Relaxed structures: amorphous Hf42La30Al28 oxynitride with 14% N

A learned potential made each cell by melting and quenching, and DFT then relaxed it at 0 K.

A cell of the glass, with its volume free (Al11Hf16La12N9O53), relaxed in r2SCAN+rVV10:
101
Lattice="11.1414 0 0 0 11.1414 0 0 0 11.1414" pbc="T T T"
O 1.627 2.067 0.009
O 7.978 7.48 0.448
O 3.121 10.231 0.744
O 1.276 7.503 0.82
Hf 10.009 7.756 0.79
O 7.619 4.688 0.898
O 8.174 0.28 1.175
Al 4.097 0.561 1.174
Al 3.491 4.661 1.223
Hf 3.382 8.294 1.318
Al 9.8 10.728 1.35
N 5.118 3.923 1.422
O 0.157 0.466 1.644
N 10.155 3.568 1.657
Hf 0.759 2.468 1.83
O 3.726 6.323 1.813
O 5.685 0.31 2.014
O 5.242 8.606 2.043
La 6.261 6.069 2.095
Hf 7.053 9.675 2.066
La 7.697 2.429 2.155
O 2.076 4.084 2.153
O 9.185 9.323 2.326
O 3.069 1.289 2.404
N 9.964 6.695 2.63
Al 9.547 4.883 2.891
La 1.444 6.366 3.148
O 2.47 8.567 3.12
O 7.175 7.845 3.377
O 9.428 1.418 3.537
O 7.921 4.397 3.659
Al 5.68 0.492 3.794
O 1.063 2.155 3.792
Hf 9.036 7.939 4.02
N 7.163 10.588 4.02
La 1.964 10.816 4.016
La 3.336 3.021 4.128
O 5.872 2.208 4.264
O 10.597 4.601 4.288
O 3.143 5.372 4.339
O 4.299 10.834 4.466
La 5.228 8.671 4.783
Hf 8.911 0.065 4.948
Hf 10.578 2.569 4.919
O 10.002 9.477 4.91
Hf 7.07 3.39 5.449
O 9.547 6.781 5.592
O 10.928 0.729 5.757
O 2.553 1.233 5.94
N 8.707 2.32 5.929
Al 10.713 5.388 5.918
O 1.036 6.411 5.866
O 3.723 7.565 6.065
O 7.271 8.267 6.163
Hf 2.931 5.79 6.252
O 1.612 9.729 6.349
O 0.369 3.724 6.358
O 3.841 3.939 6.36
O 6.477 5.126 6.377
O 5.114 9.836 6.936
O 8.324 10.965 6.878
La 10.993 8.435 6.975
Hf 1.177 0.467 7.222
La 4.495 1.018 7.308
N 6.401 2.619 7.301
La 7.967 6.448 7.51
O 9.978 5.281 7.57
Hf 7.027 9.625 7.607
Hf 8.134 1.654 7.904
Hf 5.214 4.196 7.895
Al 10.928 3.687 8.019
La 3.369 8.778 8.07
O 3.863 5.967 8.163
O 0.921 2.171 8.413
O 11.013 10.429 8.445
O 6.413 0.251 8.624
O 2.688 11.033 8.57
O 9.453 2.973 8.714
O 1.343 7.654 8.664
O 3.967 2.871 8.814
N 8.496 8.706 8.841
O 5.961 7.886 9.065
O 0.823 4.602 9.196
Al 9.575 10.105 9.466
O 8.686 0.467 9.59
Hf 2.23 3.172 9.648
Al 4.837 6.536 9.557
N 5.988 5.105 9.657
Hf 1.448 6.429 10.194
Al 7.293 8.34 10.218
O 3.558 7.486 10.413
Hf 6.715 0.547 10.599
La 9.37 4.317 10.649
O 10.541 6.371 10.587
La 1.268 10.88 10.618
O 4.792 1.017 10.792
O 7.226 2.528 10.778
O 2.756 4.85 10.755
Al 6.182 3.947 11.077
O 6.65 9.709 11.108
N 10.331 9.655 11.084

A cell of the glass, with its volume free (Al11Hf16La11N8O53), relaxed in r2SCAN+rVV10:
99
Lattice="11.1459 0 0 0 11.1459 0 0 0 11.1459" pbc="T T T"
O 6.164 0.02 0.148
O 0.837 6.25 0.117
O 7.943 6.59 0.261
Hf 9.582 2.624 0.361
O 5.921 8.421 0.44
La 5.998 2.646 0.492
Hf 4.531 6.482 0.746
O 10.73 4.212 0.775
O 8.641 9.716 0.91
O 3.749 2.639 0.968
Al 6.877 9.809 1.069
O 2.955 5.233 1.233
O 1.237 9.045 1.285
O 5.649 4.975 1.474
O 8.079 3.455 1.565
O 9.458 1.248 1.781
Hf 0.893 5.403 2.007
O 9.988 6.393 2.05
O 3.824 10.277 2.106
Al 3.383 3.781 2.255
O 1.63 3.516 2.445
La 10.635 10.384 2.441
La 7.656 5.584 2.473
O 4.241 7.339 2.498
O 6.214 1.552 2.757
O 6.631 9.895 2.808
Hf 2.586 8.579 2.862
O 0.685 1.11 3.169
Hf 8.136 2.075 3.158
N 1.367 6.948 3.294
Hf 5.054 0.046 3.37
Al 0.521 2.851 3.694
O 10.843 4.548 3.733
O 3.966 3.963 3.922
O 9.439 8.786 3.929
Hf 10.517 7.042 3.974
O 1.353 9.757 3.992
O 8.419 0.329 4.219
O 7.827 3.769 4.158
O 3.682 1.056 4.532
O 9.891 2.404 4.544
Hf 7.608 9.566 4.561
O 8.85 5.974 4.708
Al 9.434 4.226 4.847
La 4.593 6.382 4.8
O 6.805 7.723 4.839
O 3.632 8.598 4.785
Hf 1.615 0.437 4.856
Al 3.465 2.776 5.179
O 5.808 10.51 5.174
N 1.562 2.632 5.257
O 11.052 0.011 5.795
O 0.095 6.847 5.776
Al 7.67 6.588 5.888
Hf 9.346 0.951 5.967
O 6.359 5.537 6.315
La 1.784 8.27 6.26
O 10.059 4.201 6.52
O 8.334 10.245 6.518
Al 0.452 3.226 6.557
Hf 4.408 10.159 6.643
O 2.464 10.676 6.588
O 3.312 6.001 6.775
N 4.062 3.049 6.907
O 8.62 7.237 7.188
O 10.734 1.905 7.345
O 8.141 1.978 7.291
Al 2.972 4.396 7.494
O 11.088 9.071 7.508
O 4.214 8.443 7.593
O 1.257 4.146 7.813
Hf 9.205 9.016 7.848
La 10.836 6.141 7.901
N 4.875 0.064 8.247
Al 4.154 1.784 8.305
La 6.166 4.42 8.307
La 0.784 0.168 8.476
Hf 9.465 2.979 8.625
O 1.714 7.279 8.678
Hf 3.744 6.888 8.783
La 7.125 0.496 8.985
O 3.46 4.818 9.15
O 2.633 1.65 9.228
O 9.527 10.572 9.276
O 5.423 2.488 9.354
N 9.487 4.87 9.395
O 7.686 8.819 9.486
N 5.557 6.363 9.724
O 1.846 9.972 9.937
O 10.939 2.22 9.989
N 10.274 7.91 10.034
N 8.141 2.365 10.08
Al 6.837 7.485 10.337
La 1.948 3.432 10.501
Hf 1.178 8.137 10.534
Al 9.156 9.277 10.481
O 3.323 7.742 10.693
La 3.968 10.25 10.749
Hf 9.851 6.057 11.033

A cell of the glass, with its volume free (Al11Hf17La12N9O55), relaxed in r2SCAN+rVV10:
104
Lattice="11.283 0 0 0 11.283 0 0 0 11.283" pbc="T T T"
O 10.454 3.086 0.13
N 5.33 10.118 0.148
Hf 3.684 8.832 0.242
O 8.479 10.411 0.211
O 7.812 2.764 0.275
Al 3.075 3.178 0.34
O 7.179 5.372 0.339
Al 3.561 5.894 0.409
Hf 8.926 4.419 0.486
Hf 4.188 0.477 0.631
O 10.609 5.758 0.631
N 4.943 7.107 0.751
N 2.143 7.199 0.842
O 7.739 8.082 0.974
O 10.465 8.426 1.055
O 2.492 1.815 1.353
Hf 6.9 9.92 1.438
O 3.656 4.438 1.468
La 6.022 3.391 1.642
La 0.654 10.553 1.912
La 0.498 3.628 1.973
O 5.394 1.085 2.134
O 3.257 10.212 2.193
O 10.858 1.485 2.388
O 9.21 4.69 2.472
Al 5.29 7.155 2.587
Al 1.954 7.189 2.756
O 5.783 8.867 2.761
La 9.949 7.005 2.908
O 7.646 10.937 3.067
O 7.389 2.642 3.29
O 0.979 5.745 3.259
O 0.77 8.405 3.345
N 3.61 7.336 3.513
La 3.179 1.501 3.659
N 6.245 6.187 3.889
Hf 4.171 9.511 4.01
O 1.332 0.196 4.068
Hf 6.541 1.007 4.144
O 8.421 8.46 4.28
O 10.203 10.66 4.337
Hf 10.931 1.359 4.355
O 0.756 3.139 4.379
Al 8.533 10.22 4.446
O 5.16 2.778 4.499
N 4.83 0.044 4.611
La 8.104 4.288 4.673
Al 7.013 7.578 4.856
O 10.127 5.593 5.078
Hf 0.839 5.074 5.198
O 9.293 2.272 5.331
Hf 4.42 6.553 5.253
O 5.523 8.42 5.346
O 2.973 5.006 5.504
La 0.744 9.404 5.595
O 2.955 9.651 5.625
N 7.719 11.196 5.844
O 2.864 1.989 5.918
Hf 4.306 3.421 6.158
O 0.903 6.772 6.365
O 11.245 0.972 6.479
O 5.431 5.12 6.51
O 7.513 7.074 6.541
Hf 9.149 1.002 6.916
La 4.245 0.01 6.952
O 3.819 7.324 7.044
O 10.014 8.652 7.072
O 0.547 4.167 7.244
O 8.168 4.745 7.156
Hf 1.36 2.25 7.337
La 10.031 6.365 7.406
O 5.29 2.309 7.525
Al 6.665 5.777 7.58
La 7.501 9.222 7.659
O 3.103 3.659 8.007
La 2.418 5.897 8.131
O 5.329 9.669 8.168
O 0.879 10.073 8.265
O 2.654 0.964 8.353
O 8.387 2.097 8.389
Al 4.588 8.125 8.388
Al 10.535 9.537 8.488
O 9.327 10.831 8.461
Al 8.097 3.776 8.612
O 5.946 7.006 8.77
O 6.515 4.452 9.003
N 0.311 1.974 9.128
Hf 4.762 3.419 9.204
O 0.457 6.014 9.391
Hf 1.332 0.14 9.634
O 9.356 4.554 9.586
O 3.425 8.078 9.693
Hf 0.082 3.863 9.781
O 8.08 8.105 9.767
O 10.549 8.513 9.895
O 3.916 5.085 10.129
La 9.303 1.102 10.596
Hf 6.628 7.025 10.8
N 4.501 2.276 10.853
O 1.623 3.966 11.044
O 2.634 10.622 10.996
Hf 0.337 7.183 11.068
Al 9.121 8.794 11.109
O 11.216 11.147 11.052

A cell of the glass, with its volume free (Al11Hf16La12N9O53), relaxed in r2SCAN+rVV10:
101
Lattice="11.152 0 0 0 11.152 0 0 0 11.152" pbc="T T T"
O 7.95 8.688 0.115
O 10.921 6.02 0.195
O 6.561 0.845 0.304
O 7.079 3.448 0.279
La 8.692 5.442 0.257
O 2.682 6.112 0.321
N 6.11 6.436 0.562
Al 3.786 10.184 0.637
O 4.382 3.89 0.705
O 10.92 9.267 0.658
Hf 9.243 10.262 0.794
O 1.525 3.668 0.886
O 2.502 9.046 0.886
Hf 0.183 2.003 1.005
O 5.397 9.608 1.054
N 9.476 1.134 1.516
Hf 4.305 6.058 1.626
O 3.748 0.427 1.74
Hf 0.858 5.392 1.784
Al 1.04 9.09 1.806
Al 6.257 3.724 1.881
Hf 6.781 8.047 1.894
O 7.609 10.035 2.113
Hf 5.955 0.286 2.17
O 0.532 7.457 2.37
N 8.595 6.896 2.486
O 1.366 1.518 2.683
O 5.658 2.236 2.677
O 7.833 4.066 2.673
La 3.272 3.198 2.75
O 10.469 4.582 2.766
O 4.898 7.537 2.76
O 5.263 4.805 2.927
N 2.567 5.503 2.986
Al 10.044 7.811 3.118
Al 8.882 5.289 3.326
O 9.802 9.586 3.263
O 1.325 9.764 3.381
Hf 2.65 0.193 3.537
O 7.327 0.543 3.822
La 9.007 2.249 3.835
Al 8.079 10.035 3.875
O 4.732 10.828 3.86
N 6.857 8.62 4.239
La 2.038 7.258 4.464
O 3.366 1.761 4.696
Al 5.278 9.443 4.726
O 10.681 7.462 4.757
La 5.337 6.27 4.91
Hf 10.923 10.358 4.991
O 10.431 1.058 5.146
O 8.926 5.075 5.079
O 3.879 8.504 5.135
O 1.715 11.05 5.37
La 5.762 1.522 5.478
O 8.775 10.118 5.548
Al 10.014 6.255 5.853
O 7.886 2.179 6.033
O 5.663 4.217 6.153
N 3.251 5.95 6.311
Hf 7.424 8.697 6.366
O 5.823 10.128 6.353
Hf 2.469 1.368 6.559
O 2.047 3.387 6.642
O 0.166 5.404 6.674
O 8.84 7.128 6.814
O 6.01 7.347 6.838
O 10.838 10.137 6.965
Hf 3.962 4.241 7.244
O 1.499 7.864 7.188
O 4.326 2.167 7.275
La 7.81 4.232 7.334
Al 1.693 6.108 7.293
La 9.323 0.878 7.49
La 3.863 8.785 7.485
O 9.851 3.2 7.715
O 3.128 11.039 7.686
O 0.894 1.477 8.024
Hf 0.596 3.59 7.986
Al 0.36 8.969 7.979
O 7.933 9.085 8.301
Al 8.785 7.517 8.583
N 1.685 5.162 8.891
O 10.455 7.909 8.906
O 7.464 2.11 8.982
N 4.688 4.683 9.154
N 7.837 6.071 9.242
O 1.438 9.626 9.201
O 5.028 8.158 9.406
Hf 2.115 0.39 9.46
O 2.764 2.45 9.705
Hf 5.859 6.365 9.693
La 5.257 2.286 9.949
La 6.54 9.961 9.985
O 8.861 0.025 10.174
O 3.951 11.002 10.233
Hf 2.866 4.348 10.387
La 1.134 7.535 10.39
O 10.054 3.089 10.843
Hf 8.404 1.939 10.907
O 0.891 0.663 11.013

A cell of the glass, with its volume free (Al11Hf17La12N9O55), relaxed in r2SCAN+rVV10:
104
Lattice="11.2865 0 0 0 11.2865 0 0 0 11.2865" pbc="T T T"
O 0.925 4.56 0.014
N 4.418 8.481 0.185
O 7.818 10.13 0.516
Hf 1.974 2.942 0.732
O 6.082 1.751 0.763
La 2.301 6.481 0.839
O 9.556 1.648 1.028
Al 7.887 8.45 1.105
O 0.91 8.565 1.137
N 0.901 1.153 1.243
O 9.605 8.171 1.41
O 4.862 6.353 1.54
La 2.713 10.684 1.611
La 5.158 4.075 1.927
Al 4.946 8.12 1.903
O 2.738 4.528 2.036
Al 10.81 1.842 2.3
O 3.396 2.185 2.361
Al 11.064 8.042 2.42
O 6.682 8.297 2.359
O 0.479 3.39 2.54
O 0.308 6.366 2.569
O 5.216 10.816 2.628
La 7.813 0.041 2.742
O 9.128 4.504 2.788
Al 10.849 4.857 3.088
O 3.68 8.47 3.085
N 6.827 2.261 3.404
Hf 4.96 1.31 3.644
Hf 2.322 3.355 3.801
O 2.993 0.078 3.917
N 9.808 1.603 3.857
O 5.674 5.175 3.937
O 0.046 8.789 3.961
Hf 8.466 3.185 4.13
La 7.262 6.977 4.303
O 8.582 9.667 4.283
Hf 4.552 9.8 4.567
O 2.738 5.055 4.689
La 2.06 7.403 4.748
O 11.134 4.69 4.806
O 4.114 2.867 4.882
O 1.351 2.002 4.981
Al 9.965 8.875 5.088
N 5.585 0.177 5.213
O 9.451 7.152 5.213
Al 10.944 1.512 5.287
Al 2.088 0.158 5.434
N 5.88 8.581 5.51
Hf 4.611 4.86 5.566
O 8.447 4.387 5.78
N 2.866 9.583 5.828
O 0.344 11.253 5.934
O 6.308 6.068 6.196
Hf 10.404 5.713 6.328
O 3.762 6.523 6.449
O 0.654 6.971 6.474
La 7.455 10.192 6.464
O 10.399 2.429 6.69
O 9.873 9.525 6.739
O 2.726 0.772 7.035
O 7.7 1.165 7.033
La 5.144 1.521 7.097
O 5.503 3.882 7.232
Hf 5.43 7.607 7.3
Hf 7.342 4.828 7.457
Al 11.149 10.456 7.506
Hf 3.019 10.023 7.777
La 1.328 2.547 7.875
O 8.945 6.09 7.853
O 0.191 4.871 8.078
Hf 9.108 1.871 8.153
O 3.071 4.077 8.152
La 2.21 6.448 8.246
N 6.865 8.745 8.305
O 4.816 10.864 8.272
O 1.141 9.649 8.401
O 3.865 8.303 8.474
O 10.791 0.588 8.574
O 7.949 3.422 8.741
N 6.203 6.046 8.871
Hf 8.025 7.349 9.184
Hf 4.733 4.179 9.307
O 5.434 2.25 9.434
O 9.276 8.955 9.656
O 8.507 0.745 9.852
O 10.173 3.034 9.951
Hf 10.846 4.996 9.96
O 1.414 2.087 10.134
O 0.836 6.945 10.128
O 3.65 5.792 10.18
La 5.587 10.028 10.24
O 9.647 6.487 10.51
Al 8.949 10.48 10.488
Hf 11.007 1.162 10.769
Hf 5.372 6.657 10.831
Hf 10.828 8.293 10.839
Al 4.718 1.713 10.96
O 10.64 10.446 11.031
O 3.857 0.221 11.093
La 7.797 2.854 11.087
O 3.766 3.195 11.078
O 6.068 4.628 11.109
O 7.213 7.567 11.058

A cell of the glass, with its volume free (Al11Hf17La12N9O55), relaxed in r2SCAN+rVV10:
104
Lattice="11.2229 0 0 0 11.2229 0 0 0 11.2229" pbc="T T T"
La 11.008 7.445 0.215
Hf 5.846 8.676 0.408
O 2.234 7.683 0.559
La 7.122 5.579 0.713
Hf 5.897 0.35 0.802
O 4.946 6.829 0.766
O 10.779 0.533 0.959
O 3.877 1.115 1.07
Hf 3.269 5.839 1.138
Hf 1.667 0.634 1.242
Al 9.569 1.803 1.215
O 9.908 5.143 1.168
O 8.812 7.687 1.341
O 7.928 1.114 1.411
La 8.848 10.03 1.81
O 3.664 3.939 1.853
O 2.164 10.087 1.994
N 6.103 9.867 2.122
Al 1.83 8.15 2.285
O 6.837 3.819 2.435
O 1.825 6.267 2.517
O 0.074 8.598 2.519
O 5.77 1.308 2.772
Hf 3.84 2.192 2.806
N 9.593 2.699 2.76
Al 10.052 4.47 2.766
N 1.779 1.8 2.882
O 6.993 6.499 2.938
Al 8.602 7.161 3.007
Hf 7.627 2.21 3.4
O 4.354 6.091 3.444
O 3.015 8.491 3.64
Al 2.6 10.235 3.693
O 9.429 5.813 3.784
O 10.211 0.002 3.939
O 0.128 4.281 3.934
O 8.76 8.632 3.95
Hf 5.748 10.648 3.913
Hf 6.027 5.047 3.958
O 3.85 0.137 4.241
Hf 11.047 1.87 4.165
La 2.401 4.728 4.246
O 4.474 3.407 4.441
Al 4.266 7.548 4.466
Hf 10.747 9.273 4.507
O 7.316 0.439 4.635
O 1.314 10.24 4.847
O 5.404 8.862 4.862
O 7.221 3.519 4.983
O 0.189 7.322 4.975
Al 10.719 5.654 5.108
N 9.669 2.423 5.606
O 6.209 6.107 5.613
O 1.215 2.269 5.71
O 3.41 6.762 5.836
O 1.059 5.156 6.137
La 7.297 8.096 6.052
Al 8.501 3.781 6.24
O 9.81 9.439 6.327
La 5.375 2.808 6.632
N 9.784 5.027 6.607
Hf 1.489 7.231 6.646
La 2.373 0.148 6.736
La 8.892 0.404 6.67
Hf 0.073 3.382 6.964
O 1.641 9.094 7.355
Al 3.918 6.174 7.481
O 0.278 0.126 7.62
O 7.292 4.051 7.59
O 10.961 7.385 7.589
O 6.847 1.237 7.727
O 4.662 4.627 7.797
O 6.856 9.749 7.897
O 3.99 10.132 7.883
O 7.894 6.977 7.955
O 4.127 1.501 8.13
O 9.838 2.515 8.248
O 5.121 7.172 8.23
Hf 10.953 9.351 8.249
N 2.353 6.472 8.348
Hf 9.694 6.125 8.408
O 1.428 3.457 8.512
Hf 6.396 5.712 8.696
Hf 5.447 11.098 8.751
O 9.362 10.547 8.902
Al 1.603 5.091 9.287
Hf 7.959 9.011 9.429
La 7.684 2.645 9.467
La 2.987 8.674 9.502
La 11.068 1.089 9.646
O 9.716 8.011 9.596
N 11.137 5.484 9.84
O 8.521 5.03 9.902
O 0.761 9.494 9.981
La 3.717 2.77 10.167
O 5.976 4.379 10.203
O 5.848 1.401 10.295
O 6.874 7.373 10.303
N 4.805 10.043 10.606
O 1.84 1.46 10.655
O 2.693 4.879 10.69
Al 10.002 4.476 10.779
O 9.684 2.756 10.984
N 7.463 10.044 11.06
